Relaxed point defects in Tl6Cd2Cl7Br3 (Pm)

Each is one defect in a periodic cell, named by the atoms that it adds and removes. Nearby atoms may have rearranged, and its site needn't be the most stable one. Unless it was free, the lattice is the bulk crystal's, which may come from another functional.

S in place of one Cl atom (Br12Cd8Cl27STl24, charge -1), relaxed in r2SCAN+rVV10:
72
Lattice="8.3348 -8.0697 0.5629 8.3348 8.0697 0.5629 -0.7462 0 15.215" pbc="T T T"
Cl 2.753 -2.147 0.229
Cl 2.759 2.149 0.226
Cl 11.025 -2.01 0.808
Cl 11.026 2.013 0.807
Cd 1.14 0.003 0.959
Cd 9.543 -4.02 1.698
Cd 9.548 0.001 1.678
Cd 9.541 4.018 1.7
Cl 7.841 -2.005 2.03
Cl 7.838 2.005 2.028
Cl 7.882 -5.97 2.16
Cl 7.885 5.971 2.157
Tl 4.642 -2.043 2.667
Tl 4.642 2.041 2.665
Tl 13.056 -2.029 3.224
Tl 13.053 2.027 3.225
Cl 2.175 -0.001 3.3
Cl 10.484 -0.001 4.047
Cl 10.494 -3.997 4.083
Cl 10.491 3.994 4.083
Br 6.037 -0.001 4.81
Br 6.058 -4.02 4.882
Br 6.06 4.02 4.88
Br 14.389 0 5.398
Tl 8.345 -6.061 5.832
Tl 8.345 6.056 5.84
Tl 8.332 -2.007 5.891
Tl 8.332 1.999 5.89
Tl 3.743 -2.001 6.091
Tl 3.74 2.005 6.088
Tl 12.09 -2.019 6.624
Tl 12.09 2.022 6.626
Br 1.667 0 7.549
Br 9.985 -4.031 8.092
Br 9.986 -0.001 8.096
Br 9.985 4.029 8.092
Br 5.998 -6.057 8.309
Br 5.982 -2.011 8.317
Br 5.977 2.009 8.316
Br 5.998 6.058 8.308
Tl 3.941 -4.056 9.78
Tl 3.932 -0.002 9.844
Tl 3.94 4.055 9.779
Tl 12.28 -0.003 10.335
Tl 7.777 -4.025 10.567
Tl 7.787 0.002 10.565
Tl 7.775 4.028 10.565
Cl 1.597 -2.042 10.914
Cl 1.6 2.04 10.916
Tl 16.09 0.002 11.27
Cl 9.925 -2.001 11.484
Cl 9.929 2.003 11.485
Cl 5.391 -2.035 12.223
Cl 5.389 2.035 12.223
Cl 13.662 -2.023 12.772
Cl 13.659 2.028 12.775
Tl 2.597 -0.001 13.033
Tl 11.155 -4.019 13.592
Tl 11.17 0.001 13.608
Tl 11.153 4.023 13.596
S -0.317 -0.001 13.731
Cl 7.996 -3.973 14.212
Cl 7.972 0.002 14.233
Cl 7.996 3.976 14.211
Cd 6.407 -6.149 14.564
Cd 6.257 -2.02 14.603
Cd 6.257 2.021 14.602
Cd 6.407 6.15 14.562
Cl 4.877 -4.13 15.441
Cl 4.878 4.132 15.438
Cl 4.768 -0.001 15.475
Cl 13.075 0.001 16.146

S in place of one Cl atom (Br12Cd8Cl27STl24, charge +1), relaxed in r2SCAN+rVV10:
72
Lattice="8.3348 -8.0697 0.5629 8.3348 8.0697 0.5629 -0.7462 0 15.215" pbc="T T T"
Cl 11.197 -1.942 0.827
Cl 11.197 1.943 0.827
Cd 0.981 -0.001 1.186
Cd 9.676 -3.933 1.705
Cd 9.676 3.933 1.707
Cd 9.654 0 1.758
Cl 7.8 -5.753 2.015
Cl 7.925 -1.968 2.033
Cl 7.924 1.967 2.032
Cl 7.8 5.752 2.016
Tl 4.592 -1.981 2.705
Tl 4.591 1.979 2.703
Tl 13.099 -2.079 3.361
Tl 13.099 2.077 3.362
Cl 1.99 -0.002 3.465
Cl 10.557 -4.014 4.073
Cl 10.548 -0.002 4.132
Cl 10.556 4.011 4.075
Br 6.059 -0.001 4.796
Br 6.016 -3.967 4.86
Br 6.015 3.967 4.861
Br 14.506 0 5.367
Tl 8.337 -5.993 5.897
Tl 8.325 -1.998 5.881
Tl 8.326 1.993 5.878
Tl 8.335 5.987 5.902
Tl 3.763 -1.995 6.108
Tl 3.763 1.996 6.107
Tl 12.065 -1.992 6.654
Tl 12.064 1.995 6.654
Br 1.567 -0.001 7.532
Br 10.034 -4.016 8.11
Br 9.983 -0.001 8.119
Br 10.034 4.016 8.11
Br 5.996 -6.016 8.309
Br 6 -1.979 8.314
Br 5.999 1.981 8.314
Br 5.996 6.018 8.31
Tl 3.882 0 9.745
Tl 3.975 -4.009 9.75
Tl 3.974 4.006 9.751
Tl 12.274 0 10.291
Tl 7.823 -3.984 10.489
Tl 7.822 3.989 10.492
Tl 7.773 0.004 10.556
Tl 16.057 0.003 11.001
Cl 10.003 -1.985 11.482
Cl 10.004 1.987 11.484
Cl 9.826 -6.077 11.558
Cl 9.825 6.077 11.558
Cl 5.346 -1.941 12.255
Cl 5.344 1.944 12.256
Cl 13.734 -2.106 12.8
Cl 13.733 2.107 12.803
Tl 2.818 0 13.006
Tl 11.186 -4.076 13.513
Tl 11.148 0.001 13.511
Tl 11.188 4.078 13.513
Cl 8.12 -3.704 14.162
Cl 8.043 0.001 14.235
Cl 8.12 3.704 14.162
Cd 6.431 -5.529 14.48
Cd 6.432 5.529 14.478
Cd 6.264 -1.877 14.628
Cd 6.263 1.877 14.628
Cl 1.764 -1.966 15.344
S 15.406 0 15.306
Cl 1.764 1.966 15.343
Cl 4.752 -3.86 15.479
Cl 4.71 -0.001 15.53
Cl 4.752 3.861 15.477
Cl 13.484 0 16.1
